Relaxed structures: amorphous W58B27Mo15

A learned potential made each cell by melting and quenching, and DFT then relaxed it at 0 K.

A cell of the glass, with its volume free (B26Mo15W57), relaxed in r2SCAN:
98
Lattice="10.9847 0 0 0 10.9847 0 0 0 10.9847" pbc="T T T"
W 6.811 7.391 0.105
W 8.437 0.433 0.155
W 5.064 3.058 0.559
W 2.445 8.16 0.647
Mo 4.173 5.966 0.794
B 6.387 5.113 0.875
B 7.092 1.954 1.142
Mo 10.7 7.53 1.223
W 5.635 0.224 1.331
W 9.617 2.474 1.251
W 8.731 5.658 1.615
B 3.634 1.655 1.656
W 0.35 4.509 1.714
W 2.942 10.46 1.724
Mo 1.271 1.588 1.801
W 7.641 9.214 2.029
Mo 10.24 10.357 2.042
B 5.116 4.585 2.247
W 4.755 8.435 2.207
W 2.896 3.842 2.269
B 1.139 9.025 2.405
W 7.233 3.755 2.508
W 1.927 6.762 2.608
W 6.358 6.458 2.775
B 10.606 6.128 3.09
Mo 8.022 1.28 3.297
W 5.216 2.289 3.272
B 1.133 10.538 3.397
B 0.881 3.022 3.464
W 5.647 10.426 3.778
W 9.7 4.083 3.933
B 5.542 4.617 3.934
W 2.795 1.187 3.961
W 10.629 1.276 4.032
W 8.782 6.998 4.001
B 6.879 8.402 4.041
W 3.975 6.212 4.133
W 2.852 9.106 4.158
Mo 1.418 5.01 4.263
W 0.104 8.219 4.286
W 8.728 9.848 4.388
B 5.137 8.232 4.513
B 2.075 7.128 5.121
W 3.899 3.546 5.171
Mo 7.052 3.889 5.232
W 6.479 1.302 5.549
W 6.467 6.599 5.589
B 8.618 5.489 5.653
W 0.983 2.975 5.762
W 0.997 10.911 5.846
W 4.011 10.799 5.894
W 6.565 9.391 6.137
B 10.297 9.448 6.099
B 2.756 1.684 6.221
Mo 10.783 5.799 6.193
W 9.354 3.157 6.418
W 3.991 7.885 6.441
W 8.739 0.315 6.611
W 2.539 5.525 6.733
Mo 8.849 7.919 6.664
W 1.072 8.16 6.892
B 10.692 1.433 6.968
B 2.814 3.294 7.25
W 5.024 4.589 7.332
B 6.629 0.383 7.655
W 4.49 1.73 7.708
W 8.018 5.415 7.786
W 7.166 2.646 7.868
W 1.577 1.618 8.237
W 6.145 7.352 8.159
W 4.908 9.873 8.209
W 2.39 10.11 8.24
W 0.491 4.207 8.257
W 10.475 10.286 8.27
B 1.339 6.344 8.365
B 9.079 3.735 8.584
B 8.066 0.742 8.788
W 10.197 6.755 8.782
Mo 7.587 9.575 8.786
W 3.472 7.032 8.928
W 9.882 1.873 9.152
B 8.126 7.39 9.172
B 5.473 3.015 9.322
Mo 3.267 3.915 9.43
W 0.983 8.337 9.619
Mo 5.726 5.26 9.708
Mo 6.081 0.872 9.855
W 3.401 1.054 10.377
W 9.934 4.7 10.411
W 7.609 3.471 10.494
W 9.332 8.924 10.549
B 2.475 10.031 10.499
Mo 1.106 2.903 10.599
Mo 4.768 9.15 10.596
W 0.512 0.097 10.673
W 1.566 5.709 10.653
B 8.927 6.724 10.654
B 6.93 9.757 10.947

A cell of the glass, with its volume free (B28Mo15W59), relaxed in r2SCAN:
102
Lattice="11.11 0 0 0 11.11 0 0 0 11.11" pbc="T T T"
B 6.328 9.664 0.037
W 3.856 5.785 0.078
W 1.98 3.304 0.275
W 1.824 8.299 0.309
W 8.874 2.811 0.749
Mo 6.764 4.88 0.878
W 1.758 10.987 0.934
B 9.583 0.797 1.019
B 6.506 2.387 0.967
B 10.964 3.769 1.18
W 1.305 5.704 1.158
W 7.408 0.22 1.341
B 5.392 6.644 1.312
W 10.327 9.911 1.367
B 5.394 10.365 1.386
W 4.285 1.27 1.548
W 9.608 5.538 1.561
B 8.968 7.953 1.792
B 5.329 3.412 1.883
W 6.587 8.401 1.88
W 0.157 1.766 2.141
Mo 3.45 7.293 2.36
B 1.461 9.05 2.365
W 3.515 9.997 2.661
W 3.351 3.965 2.792
W 10.969 7.57 2.952
B 1.976 0.801 3.068
W 0.666 4.303 3.225
W 5.585 5.378 3.157
Mo 8.974 0.941 3.279
W 6.554 2.458 3.376
Mo 8.9 3.793 3.365
B 1.778 6.334 3.429
W 7.982 6.64 3.507
W 6.044 10.83 3.525
B 1.811 2.478 3.682
W 8.458 9.369 3.752
W 0.193 10.406 3.823
B 10.027 5.687 3.876
W 3.797 1.603 4.155
W 5.561 8.121 4.336
B 7.112 4.504 4.626
W 2.008 8.518 4.632
B 2.233 10.959 4.568
B 7.504 0.659 4.906
W 10.925 2.072 4.884
B 10.355 4.245 4.936
W 3.515 6.101 4.852
W 4.21 10.271 5.316
W 0.573 6.097 5.38
W 5.015 3.797 5.489
B 7.798 7.743 5.493
Mo 10.054 8.341 5.729
W 8.238 2.73 5.772
Mo 2.19 3.614 5.77
W 8.893 5.665 5.818
Mo 9.32 11.091 5.901
W 5.737 1.294 6.01
W 6.214 6.097 6.143
W 7.028 9.734 6.23
W 0.715 10.617 6.465
W 4.318 8.026 6.612
W 2.847 1.061 6.814
B 0.865 1.958 6.845
Mo 10.757 3.906 7.002
B 2.748 9.667 6.962
W 1.543 7.781 7.292
B 6.574 3.078 7.403
B 1.3 5.321 7.389
W 3.513 5.405 7.439
W 7.295 0.857 7.944
Mo 10.06 1.507 7.859
W 7.988 7.403 7.882
W 8.345 4.325 8.011
W 4.592 10.688 8.015
W 4.503 2.664 8.135
W 10.459 6.443 8.183
B 5.729 7.26 8.164
B 1.102 0.991 8.338
Mo 10.019 9.368 8.35
Mo 1.666 3.197 8.575
W 5.748 5.063 8.932
W 6.618 9.485 8.929
W 1.832 10.087 9.03
W 3.778 7.709 9.189
B 0.68 8.134 9.349
B 3.454 4.334 9.413
W 1.662 5.918 9.573
B 9.348 2.46 9.741
W 7.118 2.851 9.805
Mo 2.983 1.191 9.906
W 8.68 0.237 10.112
W 10.668 4.289 10.134
Mo 8.359 5.766 10.185
Mo 5.7 0.713 10.349
W 0.077 1.147 10.406
Mo 6.135 7.288 10.435
B 0.061 9.584 10.395
W 4.07 9.774 10.806
W 4.678 3.236 10.91
W 10.493 7.279 10.943
W 8.343 8.768 10.86

A cell of the glass, with its volume free (B26Mo15W57), relaxed in r2SCAN:
98
Lattice="10.9821 0 0 0 10.9821 0 0 0 10.9821" pbc="T T T"
W 0.63 3.286 0.239
W 9.767 8.055 0.207
B 4.913 2.632 0.345
W 7.614 9.777 0.312
W 7.494 1.777 0.458
W 6.37 4.409 0.531
W 1.548 7.422 0.612
B 0.523 9.496 0.587
Mo 3.619 4.436 1.041
B 1.585 5.221 1.036
W 2.71 9.878 0.954
W 5.211 9.066 1.121
B 3.591 7.596 1.263
W 9.798 10.85 1.345
W 2.914 1.975 1.52
W 8.922 3.764 1.571
W 8.33 6.347 1.761
B 6.851 7.953 1.852
W 5.279 6.441 2.251
B 8.839 1.673 2.352
W 7.065 0.245 2.574
W 5.577 2.599 2.643
B 1.906 3.855 2.628
Mo 0.035 5.379 2.612
W 1.243 0.039 2.691
W 0.296 8.544 2.781
W 10.972 2.541 2.907
W 8.519 8.879 2.9
W 4.301 0.233 2.957
Mo 2.548 6.154 2.96
W 3.134 8.675 3.361
Mo 6.933 4.75 3.493
B 7.074 7.153 3.554
Mo 9.814 0.253 3.8
W 5.78 9.153 3.962
W 3.913 4.264 4.227
W 9.303 6.438 4.229
W 2.329 2.038 4.307
W 8.223 2.626 4.264
B 9.988 4.021 4.509
B 4.49 2.037 4.625
B 7.785 10.145 4.635
W 1.147 4.479 4.871
Mo 0.967 7.299 5.009
W 6.35 0.972 5.063
W 4.965 6.644 5.064
W 9.778 9.094 5.226
Mo 1.304 10.238 5.171
B 2.832 6.018 5.552
W 3.879 10.704 5.55
B 8.662 0.5 5.685
W 10.772 1.828 5.709
W 7.325 7.856 5.735
W 5.948 3.587 6.058
W 8.112 5.059 6.136
B 5.129 8.862 6.13
B 1.965 1.116 6.243
W 3.001 8.212 6.717
B 6.172 5.905 6.801
B 0.728 8.83 6.822
W 7.076 10.216 6.847
W 3.956 2.079 6.873
Mo 9.841 7.317 6.876
Mo 10.222 4.119 6.962
Mo 8.233 2.193 7.138
B 6.164 1.35 7.318
W 1.715 3.184 7.317
Mo 1.264 6.01 7.369
Mo 10.041 10.461 7.363
W 4.028 5.196 7.463
B 7.55 6.732 7.661
W 5.474 7.706 8.013
W 1.831 10.796 8.025
W 4.684 10.828 8.257
B 3.026 6.988 8.635
Mo 10.859 1.846 8.712
W 8.308 8.686 8.673
W 6.594 5.044 8.842
W 9.294 5.952 8.817
W 0.793 8.164 8.983
W 7.557 0.475 9.123
W 5.815 2.582 9.133
B 0.076 4.266 9.072
W 3.08 2.398 9.641
B 6.057 9.398 9.592
W 8.858 3.342 9.67
W 2.225 5.083 9.723
W 3.512 8.938 9.697
B 4.521 4.288 9.835
W 10.102 10.391 9.845
B 3.047 0.161 10.018
W 4.485 6.479 10.342
Mo 7.026 7.189 10.496
B 8.26 5.286 10.694
B 9.785 1.631 10.787
W 5.092 0.419 10.938
Mo 1.062 0.789 10.966
W 10.555 5.595 10.969

A cell of the glass, with its volume free (B28Mo15W59), relaxed in r2SCAN:
102
Lattice="11.0915 0 0 0 11.0915 0 0 0 11.0915" pbc="T T T"
B 5.414 3.709 0.113
B 8.193 2.135 0.162
W 10.968 7.504 0.359
W 6.091 5.874 0.507
B 6.033 9.49 0.65
W 10.294 3.264 0.715
W 2.844 7.341 0.862
W 7.686 8.094 1.023
W 7.033 0.323 1.055
W 4.466 1.81 1.11
W 1.985 2.771 1.295
W 1.19 9.651 1.39
W 9.429 10.142 1.442
W 3.788 4.804 1.508
W 8.65 5.589 1.61
W 4.162 10.162 1.645
B 8.925 1.537 1.668
W 6.89 2.883 2.014
W 0.58 5.447 2.097
Mo 0.006 1.089 2.15
B 1.215 7.644 2.333
W 5.04 7.648 2.365
Mo 9.988 7.943 2.669
B 0.499 3.212 2.93
Mo 6.845 9.571 2.937
W 6.103 5.217 3.088
W 9.314 3.499 3.206
B 2.079 4.053 3.228
W 2.653 0.648 3.295
Mo 4.261 3.045 3.522
B 9.827 5.94 3.586
W 2.791 8.918 3.614
W 5.546 0.652 3.691
W 8.477 0.705 3.741
Mo 3.22 5.937 3.911
Mo 0.153 10.015 3.883
Mo 7.594 7.365 3.965
B 8.988 9.465 4.091
W 0.902 7.195 4.421
W 10.888 1.815 4.746
W 6.944 2.874 4.728
Mo 0.116 4.63 4.787
B 4.936 4.649 4.879
W 8.273 5.128 5.061
B 5.987 6.163 5.067
W 5.091 8.158 5.127
B 3.81 1.42 5.355
W 2.522 3.376 5.454
B 2.855 7.588 5.572
W 9.742 7.6 5.562
W 7.3 9.744 5.631
W 1.644 0.367 5.776
Mo 3.97 10.294 6.016
B 9.574 3.482 6.083
W 9.959 10.321 6.094
B 6.238 4.83 6.157
W 8.808 1.407 6.61
W 4.819 3.239 6.629
W 4.182 5.939 6.562
W 1.252 8.813 6.643
W 6.012 0.929 6.699
W 1.523 5.859 6.691
W 7.149 6.835 6.934
W 0.57 3.048 7.106
B 3.654 8.244 7.064
W 9.806 5.47 7.324
W 7.416 3.48 7.469
B 7.837 10.655 7.643
W 3.053 1.463 7.825
W 9.032 8.589 7.916
W 6.01 9.35 7.963
B 5.1 7.409 8.051
B 4.606 11.011 8.056
W 0.352 0.576 8.161
Mo 2.953 4.257 8.461
B 9.319 10.991 8.456
B 0.569 4.769 8.615
B 8.111 5.18 8.639
W 2.782 9.815 8.591
Mo 9.664 3.083 8.774
W 5.645 5.378 8.804
W 0.31 7.209 8.757
W 2.988 7.09 8.966
W 5.185 2.628 9.247
W 7.475 1.237 9.255
W 10.793 9.597 9.731
W 1.025 2.676 9.812
W 8.083 6.967 9.793
Mo 7.784 9.786 9.968
B 3.22 1.924 10.181
Mo 10.152 5.315 10.274
W 5.197 8.084 10.294
B 1.647 8.573 10.319
Mo 4.791 10.981 10.252
W 7.548 4.047 10.42
B 4.003 5.771 10.477
W 9.875 0.824 10.595
Mo 1.883 0.259 10.742
B 3.62 3.557 10.709
W 1.721 5.093 10.701
B 3.183 9.33 10.811
B 6.406 2.15 11.016

A cell of the glass, with its volume free (B26Mo15W57), relaxed in r2SCAN:
98
Lattice="10.975 0 0 0 10.975 0 0 0 10.975" pbc="T T T"
W 10.488 1.658 0.262
W 8.419 5.606 0.271
W 7.796 10.882 0.331
W 4.705 7.68 0.417
W 2.293 9.524 0.418
Mo 1.596 6.936 0.59
W 5.698 2.264 0.792
Mo 2.406 1.508 0.89
W 1.339 4.187 1.089
B 10.548 5.985 1.067
W 4.635 10.471 1.089
B 0.712 10.94 1.24
B 6.548 6.597 1.314
B 9.024 9.177 1.362
B 9.881 10.836 1.643
W 4.292 5.374 1.685
W 6.721 8.915 1.936
W 8.52 1.832 2.059
W 6.973 4.437 2.115
W 8.858 7.149 2.338
W 9.786 4.178 2.356
B 4.39 1.182 2.548
W 0.201 9.046 2.504
B 2.293 5.47 2.615
Mo 3.078 7.985 2.603
W 0.441 1.954 2.764
W 3.256 3.156 2.929
W 6.512 0.459 3.028
B 5.549 2.53 3.042
W 2.284 10.947 3.129
W 0.368 6.37 3.326
B 1.23 4.099 3.423
W 5.702 7.019 3.486
W 8.78 9.995 3.465
Mo 4.496 9.822 3.911
B 7.747 7.987 4.04
Mo 5.426 4.433 4.228
B 6.601 9.259 4.272
W 8.116 5.7 4.363
W 7.357 2.726 4.522
W 9.555 1.42 4.606
W 2.848 5.637 4.731
Mo 1.795 8.321 4.826
W 4.472 1.381 4.9
B 3.974 7.643 4.912
W 0.371 10.555 4.896
W 10.57 4.136 4.963
W 9.861 7.956 5.037
W 1.795 2.201 5.072
Mo 6.873 0.091 5.633
B 9.214 2.933 6.129
W 5.375 6.275 6.22
Mo 7.341 8.089 6.234
W 4.347 3.559 6.316
B 9.246 5.946 6.261
B 6.191 2.277 6.403
W 4.947 9.213 6.392
W 9.24 10.301 6.446
Mo 7.427 4.4 6.566
W 0.457 6.503 6.565
B 0.353 8.891 6.624
Mo 2.435 10.385 6.671
W 1.778 4.239 6.885
W 0.057 1.613 7.111
W 3.057 7.397 7.165
W 8.08 1.784 7.505
W 2.887 1.826 7.603
W 5.235 0.666 7.653
W 10.14 4.24 7.671
B 0.19 10.29 7.697
B 6.071 5.235 8.126
W 9.615 8.356 8.2
W 3.892 5.101 8.391
B 7.592 7.877 8.446
W 7.025 9.964 8.52
W 5.819 3.041 8.732
W 8.154 5.862 8.652
B 10.443 6.313 8.67
Mo 5.565 7.375 8.747
W 1.244 8.461 8.828
Mo 9.404 0.255 9.085
B 9.997 2.462 9.117
W 3.983 9.519 9.14
Mo 1.535 5.678 9.209
W 1.385 0.228 9.392
Mo 1.378 2.938 9.371
B 6.845 1.084 9.487
B 3.187 7.381 9.595
W 3.985 1.031 9.924
W 10.383 4.431 10.256
W 8.022 2.832 10.42
W 5.96 5.203 10.444
B 10.436 6.988 10.354
B 5.983 9.415 10.505
W 3.637 3.62 10.599
B 3.507 5.917 10.552
Mo 7.861 8.018 10.65
W 10.475 9.494 10.729

A cell of the glass, with its volume free (B28Mo15W59), relaxed in r2SCAN:
102
Lattice="11.1141 0 0 0 11.1141 0 0 0 11.1141" pbc="T T T"
W 1.048 8.927 0.019
B 1.008 6.32 0.051
W 6.949 3.777 0.162
W 2.671 0.373 0.283
Mo 5.44 1.405 0.565
B 7.788 7.97 0.629
W 10.533 4.812 0.738
W 10.025 7.468 0.697
W 3.709 8.588 0.675
W 9.508 10.096 0.784
W 6.706 10.04 0.936
W 2.277 4.534 0.989
W 8.065 1.388 1.254
W 0.333 1.954 1.315
B 4.743 3.805 1.286
B 0.609 10.78 1.326
W 7.896 5.856 1.641
B 2.126 9.823 1.776
B 5.84 5.087 1.858
W 6.017 7.684 2.148
W 3.258 2.333 2.219
Mo 4.295 10.679 2.181
Mo 1.25 6.623 2.267
W 3.953 6.149 2.533
Mo 9.243 3.207 2.6
B 6.306 0.628 2.655
Mo 8.596 8.61 2.755
B 7.928 10.731 2.78
W 6.244 3.08 2.936
W 0.27 8.991 2.86
W 10.064 0.273 3.026
W 1.689 0.3 3.309
W 9.984 5.976 3.31
W 0.868 3.588 3.44
W 3.245 8.72 3.423
B 8.028 4.841 3.609
B 2.328 5.233 3.636
W 6.177 9.776 3.963
W 5.903 5.367 4.243
B 5.176 7.603 4.239
W 7.665 1.289 4.319
W 4.526 1.005 4.496
Mo 3.75 3.679 4.451
B 2.253 2.008 4.579
W 7.794 7.101 4.708
B 0.041 10.405 4.964
W 0.748 5.801 5.145
W 10.284 8.038 5.093
W 10.635 1.601 5.17
W 3.313 6.606 5.171
W 8.59 10.093 5.222
W 8.694 3.785 5.415
B 10.903 3.772 5.625
W 1.552 8.721 5.62
B 5.506 6.892 5.883
W 4.218 9.133 5.9
Mo 1.946 0.391 6.244
W 6.352 2.963 6.171
W 1.811 3.328 6.431
B 4.025 0.078 6.54
Mo 6.175 0.092 6.59
W 4.433 4.81 6.679
W 7.249 5.712 6.904
W 8.444 1.214 7.027
B 0.16 7.197 7.005
W 6.627 8.63 6.954
W 10.161 5.19 7.257
W 10.401 10.509 7.26
Mo 4.281 2.061 7.421
W 9.059 7.802 7.406
B 2.939 8.12 7.44
Mo 2.004 6.037 7.565
B 8.143 10.103 7.669
W 10.77 2.284 7.868
W 4.75 7.029 8.03
B 1.047 0.2 8.166
B 3.043 3.869 8.237
W 1.096 8.927 8.338
W 8.365 3.525 8.388
B 7.012 7.06 8.646
W 3.767 10.006 8.568
Mo 5.878 4.545 8.848
W 2.24 1.779 8.885
W 6.348 2.032 9.079
B 3.655 5.229 9.148
Mo 6.311 10.669 9.197
B 10.232 4.467 9.41
W 10.884 6.81 9.364
W 8.848 0.316 9.597
W 1.301 4.314 9.604
B 4.307 0.867 9.704
W 8.307 8.734 9.684
B 10.388 9.372 9.749
Mo 8.386 5.773 9.85
Mo 2.698 7.194 9.867
W 0.263 0.343 10.154
W 5.742 8.241 10.194
Mo 3.987 3.168 10.333
W 9.615 2.665 10.62
B 4.699 10.422 10.808
B 1.916 2.523 11.025
W 4.844 5.805 11.068
